Relaxed structures: amorphous SiO2/HfO2 with an oxide layer of 75% Tb and 25% Te

Each slab has the added oxide between SiO2 below and HfO2 above. Learned potentials melted, quenched and relaxed it. DFT then relaxed only its middle, for up to 12 steps.

A slab (Hf24O109Si24Tb6Te2), relaxed in r2SCAN:
165
Lattice="10.5 0 0 0 10.5 0 0 0 30" pbc="T T F"
O 9.397 2.346 5.495
O 0.727 4.237 5.528
O 8.346 4.826 5.502
Si 9.644 3.925 5.896
O 1.41 1.772 5.964
O 10.32 10.194 5.985
O 6.551 6.678 6.108
O 3.377 3.662 6.172
Si 10.37 1.303 6.281
Si 1.814 3.294 6.375
O 2.364 9.515 6.489
Si 7.235 5.285 6.618
O 4.699 8.564 6.714
O 6.019 4.172 6.763
Si 0.819 9.331 6.94
O 4.219 6.012 7.033
Si 5.361 7.169 7.1
Si 4.443 4.417 7.156
O 0.429 7.787 7.269
O 9.6 4.135 7.483
Si 3.451 9.07 7.618
O 9.992 1.498 7.862
O 1.483 3.366 7.973
O 7.773 5.666 8.128
O 0.869 9.965 8.44
O 2.749 7.837 8.455
Si 0.24 4.218 8.602
Si 1.226 7.245 8.617
O 5.928 7.349 8.628
O 4.053 10.207 8.621
O 4.112 3.984 8.68
O 0.948 5.666 8.713
Si 10.428 0.563 9.116
Si 7.298 6.7 9.252
O 8.198 8.008 9.559
O 7.152 0.035 9.814
O 9.816 4.15 9.931
O 0.593 1.686 10.014
O 7.452 2.906 10
Si 4.177 0.278 10.142
Si 3.643 4.296 10.237
O 1.036 7.567 10.239
O 9.566 10.172 10.161
O 5.242 1.498 10.343
O 3.096 5.823 10.396
Si 8.164 9.41 10.394
Si 8.297 4.172 10.54
O 7.484 5.621 10.489
Si 6.862 1.468 10.605
O 2.424 3.338 10.675
O 2.797 0.743 10.847
O 4.698 9.475 10.954
Si 1.719 1.951 11.151
Si 2.074 6.755 11.243
O 4.821 4.158 11.356
O 7.91 8.939 11.935
O 7.59 1.362 12.02
O 8.797 4.154 12.149
O 2.955 7.824 12.08
O 1.191 5.851 12.292
Si 4.176 8.826 12.316
O 0.913 2.017 12.522
Te 9.733 5.944 12.563
Si 4.827 3.775 12.95
O 5.526 8.134 12.952
O 4.072 2.311 13.05
Tb 9.315 1.923 13.203
Si 7.172 8.154 13.157
O 7.668 6.621 13.261
O 3.763 9.991 13.382
O 6.273 3.692 13.599
O 3.986 4.927 13.796
Si 4.093 1.006 14.02
O 9.745 0.065 14.298
O 9.791 5.364 14.29
O 5.584 0.693 14.591
O 7.326 8.816 14.627
Tb 7.482 4.957 14.82
O 3.665 7.453 14.923
Si 4.055 5.925 15.099
O 3.062 1.204 15.213
O 8.521 2.672 15.238
Tb 5.179 8.988 15.285
Te 9.624 9.398 15.682
O 5.592 5.938 15.805
Tb 6.603 1.612 16.326
O 3.252 5.176 16.318
Tb 3.066 2.915 16.473
O 5.292 3.292 16.74
O 1.002 3.639 16.74
O 0.657 10.046 16.667
O 8.405 10.373 16.8
Hf 9.566 3.18 16.925
O 8.297 4.8 16.89
O 5.141 10.23 17.074
Hf 4.998 5.202 17.779
O 8.016 2.353 18.105
Tb 1.501 5.331 18.307
Hf 1.323 0.201 18.424
O 2.995 1.479 18.355
O 10.321 1.64 18.401
O 3.503 6.642 18.434
O 6.582 6.637 18.419
O 9.888 6.752 18.462
O 3.456 4.041 18.659
O 10.008 4.259 18.666
Hf 8.585 0.274 18.832
Hf 4.604 0.13 18.879
Hf 8.221 5.289 18.87
O 6.557 0.727 18.956
O 6.26 4.242 19.109
O 2.773 9.452 19.055
O 10.407 9.69 19.377
O 8.074 8.995 19.675
Hf 6.829 2.565 19.988
Hf 3.302 7.731 20.031
Hf 9.955 7.857 20.032
O 5.042 9.049 20.015
Hf 2.954 2.734 20.097
Hf 10.182 2.882 20.146
Hf 6.55 7.728 20.093
O 1.398 4 20.255
O 4.801 1.713 20.449
O 8.383 3.877 20.432
O 1.385 6.993 20.401
O 1.407 1.385 20.493
O 8.568 1.346 20.58
O 8.331 6.598 20.59
O 4.903 6.569 20.673
O 3.149 2.576 22.216
O 6.649 2.578 22.217
O 10.143 2.58 22.218
O 3.148 7.828 22.228
O 6.649 7.83 22.23
O 10.141 7.832 22.231
O 3.15 0.049 22.414
O 6.651 0.05 22.417
O 10.15 0.052 22.417
O 3.151 5.303 22.42
O 6.652 5.303 22.422
O 10.151 5.305 22.424
Hf 1.4 1.165 22.7
Hf 4.902 1.165 22.7
Hf 8.4 1.168 22.702
Hf 1.401 6.418 22.714
Hf 4.902 6.416 22.713
Hf 8.4 6.421 22.717
Hf 3.151 3.827 23.802
Hf 6.652 3.827 23.805
Hf 10.151 3.829 23.806
Hf 3.15 9.083 23.809
Hf 6.651 9.082 23.811
Hf 10.149 9.085 23.812
O 1.399 2.535 24.17
O 4.9 2.534 24.172
O 8.399 2.535 24.177
O 1.404 4.975 24.236
O 4.901 4.974 24.235
O 8.402 4.976 24.238
O 1.398 7.788 24.184
O 4.899 7.787 24.185
O 8.398 7.789 24.192
O 1.401 10.23 24.23
O 4.899 10.23 24.231
O 8.401 10.232 24.233

A slab (Hf24O109Si24Tb6Te2), relaxed in r2SCAN:
165
Lattice="10.5 0 0 0 10.5 0 0 0 30" pbc="T T F"
O 9.19 0.723 5.493
O 6.332 1.3 5.472
O 3.861 0.31 5.636
O 1.359 10.039 5.719
O 3.289 8.157 5.899
O 3.444 5.372 6.052
Si 7.74 1.018 6.247
Si 4.929 1.329 6.326
Si 2.856 9.693 6.282
Si 10.483 0.13 6.364
O 4.402 2.863 6.406
Si 3.821 6.833 6.678
O 5.456 6.79 6.695
Si 3.469 4.04 7.001
O 7.414 4.981 6.965
O 7.447 10.14 7.028
O 1.947 3.514 7.051
O 8.003 7.577 7.061
O 0.426 1.409 7.234
O 7.867 2.301 7.233
O 9.841 3.925 7.199
O 9.927 9.384 7.237
Si 6.879 6.454 7.39
Si 0.567 2.962 7.625
Si 8.284 3.799 7.661
Si 8.409 9.022 7.666
O 5.157 0.792 7.86
O 3.045 9.826 7.912
O 3.082 6.84 8.157
O 3.98 4.497 8.507
O 5.314 8.679 8.68
Si 4.472 10.071 8.685
O 6.716 6.516 9.009
O 0.556 2.949 9.244
O 8.104 3.951 9.253
O 8.279 9.181 9.258
Si 3.422 5.794 9.379
Si 5.768 7.57 9.784
O 4.359 10.422 10.24
O 2.167 5.482 10.337
O 4.489 6.689 10.339
O 2.558 1.778 10.351
Si 1.057 2.303 10.608
O 6.234 2.774 10.701
Si 7.665 3.529 10.74
Si 8.054 8.962 10.819
O 0.128 1.034 11.039
O 6.583 8.25 11.009
Si 3.475 0.806 11.25
O 9.231 8.063 11.376
O 8.116 10.441 11.46
O 8.669 2.535 11.55
O 1.076 3.471 11.744
O 4.364 4.349 11.66
O 7.557 4.81 11.749
Si 1.379 5.073 11.726
O 10.466 5.866 11.78
Si 9.226 1.049 11.861
Si 5.204 3.046 11.946
O 1.292 8.129 12.091
O 2.533 10.385 12.129
O 4.406 1.668 12.241
Si 10.336 7.389 12.343
Tb 4.317 6.147 12.919
Si 2.376 9.001 12.931
O 2.154 5.577 13.052
O 3.825 8.347 13.24
O 6.135 3.256 13.324
Si 7.065 4.648 13.302
O 9.509 0.816 13.438
O 6.268 5.918 13.818
O 9.897 7.644 13.857
O 8.236 4.295 14.377
O 1.83 9.36 14.415
O 3.822 4.297 14.505
Tb 10.199 9.562 14.797
Tb 9.017 2.268 15.084
Te 2.348 5.148 15.312
O 3.347 6.723 15.484
Tb 3.847 9.019 15.612
O 7.582 0.865 15.805
O 0.274 1.139 15.829
O 3.5 0.951 15.884
Tb 4.622 2.796 15.943
Te 7.857 5.192 16.346
O 6.445 3.955 16.627
O 9.312 3.993 16.585
O 6.165 9.265 16.749
O 9.018 9.267 16.679
O 2.826 3.851 16.771
Si 7.583 10.095 16.794
Hf 1.794 0.905 16.977
O 2.288 9.397 16.986
O 7.795 5.258 18.361
O 7.683 10.476 18.406
O 1.243 2.345 18.469
O 4.513 2.534 18.475
O 1.058 5.078 18.61
O 0.791 10.396 18.588
O 4.439 5.065 18.67
O 4.297 7.831 18.665
O 0.778 7.858 18.749
O 4.256 10.333 18.663
O 7.785 2.626 18.769
Tb 9.724 3.841 18.814
O 7.812 7.96 18.779
Hf 2.714 3.956 18.929
Hf 9.596 9.054 18.919
Hf 6.138 3.874 18.979
Hf 2.574 9.068 19.031
Hf 5.955 9.102 18.961
Hf 0.841 1.205 20.215
Hf 4.345 1.235 20.157
Hf 7.826 1.246 20.188
Hf 0.879 6.418 20.189
Hf 4.389 6.444 20.199
Hf 7.89 6.53 20.203
O 9.507 0.043 20.289
O 9.58 5.398 20.332
O 2.55 0.068 20.449
O 6.107 0.081 20.382
O 6.224 5.321 20.412
O 2.67 5.326 20.48
O 9.715 2.526 20.626
O 2.671 2.619 20.585
O 6.025 2.616 20.641
O 6.043 7.856 20.637
O 2.608 7.813 20.655
O 9.587 7.892 20.654
O 0.863 1.453 22.311
O 4.359 1.454 22.313
O 7.862 1.454 22.312
O 0.863 6.704 22.316
O 4.36 6.703 22.316
O 7.859 6.705 22.316
O 0.86 3.975 22.504
O 4.361 3.976 22.509
O 7.861 3.976 22.507
O 0.861 9.225 22.507
O 4.364 9.228 22.505
O 7.86 9.225 22.51
Hf 2.61 2.858 22.797
Hf 6.11 2.859 22.797
Hf 9.611 2.858 22.796
Hf 2.612 8.108 22.8
Hf 6.109 8.107 22.802
Hf 9.611 8.108 22.801
Hf 0.862 0.193 23.893
Hf 4.362 0.193 23.894
Hf 7.861 0.191 23.895
Hf 0.861 5.441 23.895
Hf 4.36 5.442 23.898
Hf 7.861 5.442 23.895
O 2.61 1.482 24.269
O 6.112 1.476 24.264
O 9.611 1.478 24.265
O 2.608 4.29 24.323
O 6.112 4.287 24.326
O 9.611 4.288 24.324
O 2.611 6.732 24.272
O 6.108 6.727 24.272
O 9.611 6.729 24.27
O 2.612 9.542 24.322
O 6.11 9.536 24.331
O 9.612 9.538 24.327

A slab (Hf24O109Si24Tb6Te2), relaxed in r2SCAN:
165
Lattice="10.5 0 0 0 10.5 0 0 0 29" pbc="T T F"
O 3.067 4.83 5.06
O 4.667 7.1 5.128
O 5.625 4.54 5.18
O 2.52 8.545 5.255
O 5.421 1.825 5.441
O 1.335 2.779 5.47
O 0.708 10.421 5.513
Si 4.436 5.567 5.574
O 0.04 7.7 5.59
O 4.965 9.688 5.573
O 9.241 5.176 5.7
O 7.597 3.036 5.939
Si 4.02 8.399 5.864
O 3.071 0.876 5.961
Si 5.995 3.208 6.045
Si 1.106 8.886 5.973
Si 1.522 1.25 6.075
Si 2.011 4.146 6.102
Si 4.64 0.647 6.207
Si 10.241 6.297 6.368
O 1.077 5.396 6.556
Si 8.636 4.002 6.67
O 4.352 5.691 7.195
O 9.753 3.099 7.411
O 2.792 3.655 7.455
O 3.855 8.33 7.494
O 1.115 1.322 7.62
O 5.402 3.393 7.569
O 1.316 8.785 7.599
O 5.012 0.699 7.791
O 7.817 4.798 7.826
O 9.558 6.74 7.787
Si 4.153 4.334 8.054
Si 10.461 2.067 8.429
Si 2.661 8.774 8.517
Si 8.626 5.834 8.756
O 9.505 0.93 9.008
Si 5.463 0.707 9.358
O 7.056 0.853 9.417
O 7.493 6.671 9.539
O 3.969 4.381 9.645
O 2.286 9.973 9.592
O 0.521 2.968 9.669
O 3.204 7.691 9.656
O 9.599 5.2 9.912
O 5.057 9.734 9.982
O 5.002 2.06 10.148
Si 8.418 1.189 10.183
Si 9.956 3.748 10.61
Si 4.367 8.374 10.598
O 8.627 2.786 10.651
Si 4.934 3.596 10.721
O 6.214 4.616 10.712
Si 6.712 6.178 10.917
O 5.419 7.228 11.043
Si 1.882 9.631 11.167
O 0.669 8.553 11.423
O 8.641 0.298 11.466
O 3.352 8.989 11.807
O 1.292 0.438 11.917
O 0.085 4.233 12.013
O 7.814 6.168 12.061
Tb 9.955 6.619 12.12
O 4.441 3.503 12.252
O 8.924 8.359 12.82
Hf 10.036 10.102 12.751
O 4.502 1.01 13.13
O 6.335 8.695 13.386
Si 4.446 2.516 13.611
O 9.776 1.514 13.7
Tb 0.936 2.975 13.664
Te 7.886 2.281 13.878
Tb 4.47 9.464 13.898
Si 7.777 8.419 14
O 8.586 3.965 14.25
O 0.777 9.461 14.189
O 3.045 2.979 14.346
O 0.213 6.74 14.319
O 5.691 2.968 14.632
O 8.417 9.818 14.624
Si 0.801 8.105 15.04
Te 5.117 5.777 15.051
O 7.859 7.226 15.1
O 2.351 7.983 15.532
O 0.745 3.852 15.59
O 5.016 10.481 15.621
O 7.974 1.693 15.656
O 4.999 7.568 15.663
O 3.447 5.341 15.818
Tb 9.215 5.423 15.772
O 10.355 8.456 16.342
O 6.328 5.242 16.418
Hf 9.133 10.478 16.392
O 2.908 1.504 16.525
Hf 2.622 3.503 16.512
Si 4.108 0.471 16.805
Tb 6.478 2.913 17.117
O 8.652 3.871 17.442
Hf 2.872 7.603 17.413
Tb 6.575 7.581 17.413
O 0.278 0.672 17.475
O 8.322 9.138 17.596
O 1.143 6.305 17.727
O 3.746 9.615 17.725
O 8.542 6.452 17.784
O 5.116 1.24 17.852
O 4.08 3.907 17.924
O 8.257 1.191 17.953
O 1.321 3.442 18.183
O 4.549 6.829 18.152
Hf 9.943 2.523 18.27
Hf 10.094 7.782 18.296
O 1.558 8.622 18.633
O 6.519 3.918 19.086
O 6.289 9.149 19.116
Hf 8.156 5.044 19.319
Hf 4.805 5.183 19.301
Hf 4.827 0.004 19.439
Hf 1.097 5.074 19.408
Hf 7.998 10.275 19.404
Hf 1.086 10.435 19.363
O 9.815 9.224 19.643
O 9.837 3.887 19.74
O 6.555 6.33 19.813
O 2.884 0.761 19.86
O 10.028 1.235 19.902
O 2.894 5.871 19.895
O 10.037 6.405 19.872
O 6.465 1.05 19.993
O 1.192 5.104 21.537
O 4.689 5.102 21.538
O 8.188 5.104 21.537
O 1.19 10.354 21.535
O 4.689 10.353 21.536
O 8.19 10.354 21.534
O 1.192 2.381 21.73
O 4.691 2.381 21.731
O 8.19 2.38 21.729
O 1.191 7.631 21.73
O 4.69 7.629 21.733
O 8.191 7.63 21.729
Hf 2.94 1.268 22.02
Hf 6.44 1.267 22.019
Hf 9.941 1.268 22.018
Hf 2.94 6.517 22.022
Hf 6.44 6.516 22.021
Hf 9.941 6.517 22.021
Hf 1.191 3.853 23.119
Hf 4.691 3.852 23.121
Hf 8.191 3.852 23.12
Hf 1.191 9.104 23.12
Hf 4.692 9.103 23.121
Hf 8.191 9.103 23.117
O 2.942 2.705 23.544
O 6.441 2.707 23.544
O 9.94 2.705 23.543
O 2.938 5.147 23.497
O 6.44 5.148 23.496
O 9.94 5.146 23.493
O 2.941 7.956 23.546
O 6.442 7.958 23.544
O 9.941 7.956 23.545
O 2.938 10.398 23.494
O 6.441 10.398 23.493
O 9.939 10.397 23.491

A slab (Hf24O109Si24Tb6Te2), relaxed in r2SCAN:
165
Lattice="10.5 0 0 0 10.5 0 0 0 29" pbc="T T F"
O 4.816 9.271 5.038
O 5.303 1.534 5.164
O 7.318 10.379 5.249
O 2.946 6.941 5.261
O 1.127 8.597 5.352
O 5.71 4.229 5.465
Si 5.718 0.02 5.612
O 1.994 0.681 5.681
O 5.503 6.865 5.746
O 0.053 6.23 5.828
Si 4.252 7.87 5.754
Si 1.434 7.113 5.947
Si 5.011 2.874 6.046
O 3.381 3.003 6.012
O 7.854 5.862 5.964
O 9.991 10.393 5.955
O 0.699 2.908 6.121
O 8.59 2.023 6.239
Si 1.025 9.971 6.18
Si 8.499 0.38 6.261
Si 6.28 5.552 6.252
Si 2.096 2.129 6.437
Si 9.253 5.872 6.796
Si 9.8 2.844 6.968
O 5.594 0.103 7.235
O 3.852 8.416 7.22
O 9.397 4.352 7.335
O 5.571 2.79 7.591
O 1.685 7.072 7.566
O 1.512 9.627 7.71
O 8.112 10.235 7.704
O 6.005 5.307 7.853
O 2.183 1.842 8.042
O 9.069 6.907 8.059
Si 2.499 8.381 8.102
O 10.091 1.973 8.305
Si 6.66 10.375 8.416
Si 5.738 3.947 8.729
O 7.308 3.726 9.119
Si 0.978 1.693 9.154
O 5.865 9.15 9.257
O 6.903 0.978 9.635
O 3.163 8.37 9.572
Si 9.165 7.061 9.678
O 0.957 0.227 9.836
O 4.837 4.225 10.009
O 10.312 8.216 9.986
Si 4.732 8.334 10.122
O 9.275 5.467 10.185
O 1.125 2.765 10.342
O 5.157 6.77 10.311
Si 8.164 4.249 10.368
O 7.906 7.636 10.517
Si 10.46 9.741 10.648
O 9.082 0.1 10.708
Si 7.992 1.295 10.841
O 8.746 2.789 10.844
Si 5.442 5.364 11.076
O 6.997 4.867 11.346
O 4.532 8.954 11.624
Si 1.057 2.985 11.96
Si 7.689 7.946 12.12
O 0.579 9.512 12.113
O 7.316 1.462 12.318
O 2.523 3.564 12.321
O 7.147 9.478 12.26
O 4.63 5.163 12.436
O 10.399 3.991 12.456
Te 5.571 0.001 12.595
O 0.73 1.584 12.729
O 6.517 7 12.69
O 9.028 7.747 12.983
O 2.337 6.128 13.104
Si 3.224 4.748 13.167
Si 0.808 0.064 13.382
Tb 0.056 6.046 13.403
Tb 3.544 7.967 13.681
Tb 8.681 2.88 13.76
O 2.278 10.119 13.895
O 5.172 9.543 14.143
O 6.503 3.813 14.273
O 8.673 5.071 14.269
O 4.728 1.544 14.388
Hf 6.674 5.974 14.378
O 10.078 10.475 14.415
O 3.598 4.226 14.639
O 4.843 6.625 14.907
O 0.824 4.63 14.991
O 7.279 1.446 15.25
Tb 9.028 8.645 15.294
Te 5.776 2.588 15.488
O 10.291 6.928 15.482
O 7.47 7.173 15.586
Tb 3.542 0.013 15.711
O 3.111 8.37 15.752
O 9.093 3.049 15.928
O 2.333 2.065 16.103
Hf 2.308 4.127 16.178
Hf 9.66 5.085 16.191
Hf 4.451 7.235 16.824
Hf 8.613 1.379 16.991
O 8.247 9.846 17.036
O 3.027 5.751 17.167
O 5.217 9.075 17.342
O 0.551 4.091 17.475
O 0.099 0.788 17.597
O 5.821 5.871 17.569
O 3.11 0.198 17.948
O 6.74 1.294 17.984
Hf 1.977 1.819 18.04
O 8.827 5.434 17.998
O 3.122 3.462 18.232
Hf 6.776 9.612 18.491
O 8.953 2.327 18.846
O 3.552 7.443 18.91
Hf 7.018 5.931 19.108
O 7.267 7.828 19.134
Hf 3.292 5.304 19.189
Hf 10.188 4.1 19.285
Hf 3.349 9.337 19.398
Hf 10.214 0.609 19.585
O 0.825 2.355 19.637
Tb 7.004 2.364 19.862
O 5.15 4.833 19.949
O 8.351 10.415 19.926
O 1.435 4.991 19.959
O 1.431 10.003 19.951
O 5.115 9.985 19.957
O 8.232 4.418 20.092
O 3.211 0.979 21.638
O 6.706 0.975 21.639
O 10.211 0.974 21.644
O 3.213 6.228 21.646
O 6.708 6.225 21.648
O 10.208 6.224 21.648
O 3.205 3.702 21.84
O 6.707 3.701 21.84
O 10.211 3.698 21.839
O 6.709 8.947 21.838
O 10.208 8.949 21.835
O 3.207 8.953 21.843
Hf 1.458 4.813 22.133
Hf 4.957 4.815 22.133
Hf 8.46 4.814 22.131
Hf 1.457 10.065 22.125
Hf 4.959 10.062 22.126
Hf 8.458 10.064 22.125
Hf 3.207 2.226 23.225
Hf 6.706 2.227 23.223
Hf 10.209 2.228 23.226
Hf 3.208 7.478 23.23
Hf 6.709 7.476 23.23
Hf 10.209 7.481 23.227
O 1.466 0.932 23.598
O 4.96 0.932 23.598
O 8.451 0.936 23.595
O 1.464 6.185 23.602
O 4.958 6.182 23.608
O 8.46 6.184 23.604
O 1.456 3.373 23.658
O 4.954 3.373 23.654
O 8.46 3.375 23.651
O 1.454 8.626 23.652
O 4.959 8.622 23.651
O 8.459 8.626 23.651

A slab (Hf24O109Si24Tb6Te2), relaxed in r2SCAN:
165
Lattice="10.5 0 0 0 10.5 0 0 0 29" pbc="T T F"
O 3.835 1.949 5.072
O 5.42 7.312 5.071
O 7.179 9.641 5.232
O 4.566 9.791 5.154
O 4.214 4.76 5.319
O 2.009 0.063 5.506
O 2.869 7.014 5.61
O 0.617 8.298 5.563
Si 5.799 8.831 5.637
O 9.753 10.49 5.564
Si 3.579 0.453 5.715
O 0.619 5.64 5.698
Si 4.319 6.324 5.814
O 7.817 1.751 5.921
Si 3.627 3.347 5.918
Si 8.202 0.136 6.044
O 2.006 3.444 6.096
Si 0.658 9.84 6.06
O 9.778 3.491 6.206
Si 1.352 7.005 6.159
Si 0.667 4.243 6.528
Si 8.435 2.931 6.906
O 5.976 8.555 7.23
O 3.978 0.544 7.293
O 4.425 3.103 7.314
O 7.401 4.099 7.429
O 4.625 6.351 7.417
O 8.092 10.269 7.639
O 0.725 9.852 7.669
O 1.272 7.04 7.792
O 0.771 4.534 8.127
Si 4.677 1.736 8.152
Si 5.634 7.336 8.243
O 8.822 2.155 8.273
O 6.238 1.427 8.476
Si 7.788 0.97 8.687
O 6.863 6.361 8.693
Si 6.891 4.749 8.866
Si 1.119 5.934 8.952
O 2.599 8.853 9.221
Si 1.21 9.653 9.191
O 5.424 4.3 9.398
O 4.871 7.758 9.588
O 4.13 2.021 9.659
O 2.471 6.261 9.824
O 10.284 6.227 9.863
O 10.494 8.838 9.867
O 1.396 0.474 10.117
O 7.88 4.342 10.112
Si 3.304 7.686 10.112
O 7.894 0.317 10.166
O 8.142 7.936 10.404
Si 4.749 3.29 10.516
Si 9.768 7.592 10.543
Te 7.238 9.355 11.277
O 6.097 2.859 11.414
O 3.699 3.895 11.504
Si 7.293 3.961 11.587
O 3.382 8.109 11.639
Si 1.213 0.8 11.702
O 10.45 1.831 11.772
O 10.044 7.645 12.135
O 6.761 5.307 12.31
O 8.616 9.896 12.387
O 2.497 1.368 12.498
O 0.765 9.949 12.53
O 8.385 3.287 12.569
Si 9.963 9.074 12.913
Si 9.762 2.559 13.036
O 1.948 5.749 13.065
O 6.76 7.838 13.236
Tb 2.615 3.667 13.359
Si 6.185 6.33 13.424
O 4.558 6.222 13.454
Te 2.865 7.223 13.615
Tb 4.051 0.087 13.687
O 0.37 3.547 13.696
O 6.223 0.176 14.214
O 9.371 1.669 14.331
O 9.666 8.904 14.443
O 6.647 5.758 14.922
O 3.95 1.7 15.058
Tb 7.279 1.931 15.192
Tb 7.213 8.935 15.264
O 3.056 9.662 15.342
O 2.737 6.899 15.501
O 2.182 3.813 15.553
Hf 0.264 3.061 15.783
O 5.398 7.697 16.124
O 8.724 3.502 16.233
O 8.175 0.353 16.28
Si 5.763 6.12 16.264
Tb 10.321 9.81 16.3
O 1.038 1.274 16.354
Hf 3.087 0.836 16.616
O 4.548 5.136 16.561
O 8.772 8.123 16.674
Hf 3.269 8.067 17.047
Hf 2.825 4.388 17.404
O 0.736 3.818 17.566
O 6.727 5.923 17.639
O 1.558 9.111 17.565
O 4.219 9.903 17.6
O 6.562 2.333 17.677
O 3.411 2.403 17.906
O 2.086 6.228 17.91
Hf 8.054 4.018 18.097
O 6.993 9.371 18.166
Hf 7.966 0.742 18.306
Hf 8.202 7.497 18.412
O 9.815 10.474 18.474
O 9.234 5.575 18.578
O 4.426 7.598 18.812
O 8.976 2.497 18.905
O 4.22 4.382 19.205
Tb 0.631 2.389 19.297
Hf 5.15 2.454 19.358
Hf 0.659 6.057 19.351
O 9.824 7.858 19.417
Hf 5.338 9.528 19.353
Hf 5.413 5.932 19.506
Hf 0.749 9.37 19.462
O 4.387 0.735 19.761
O 6.765 4.231 19.783
O 1.625 0.588 19.937
O 6.84 0.739 19.931
O 1.503 4.317 19.945
O 6.797 7.533 19.942
O 1.754 7.685 19.995
O 0.38 2.442 21.564
O 5.625 2.458 21.563
O 0.383 5.946 21.565
O 5.628 5.948 21.563
O 5.627 9.446 21.556
O 0.377 9.451 21.559
O 2.904 2.452 21.762
O 8.153 2.452 21.758
O 2.907 5.949 21.759
O 8.159 5.946 21.752
O 8.15 9.447 21.762
O 2.904 9.451 21.751
Hf 1.788 0.7 22.045
Hf 7.041 0.7 22.044
Hf 7.037 4.201 22.048
Hf 1.791 7.701 22.043
Hf 7.04 7.695 22.044
Hf 1.791 4.2 22.05
Hf 9.625 2.447 23.146
Hf 4.375 2.452 23.149
Hf 9.624 5.946 23.146
Hf 4.376 5.951 23.148
Hf 4.375 9.45 23.139
Hf 9.627 9.447 23.144
O 0.418 0.695 23.518
O 5.667 0.702 23.511
O 0.418 4.196 23.52
O 5.669 4.203 23.523
O 0.418 7.702 23.512
O 5.668 7.701 23.515
O 3.228 0.699 23.57
O 8.478 0.701 23.572
O 3.227 4.204 23.579
O 8.477 4.2 23.574
O 3.228 7.704 23.569
O 8.478 7.693 23.572
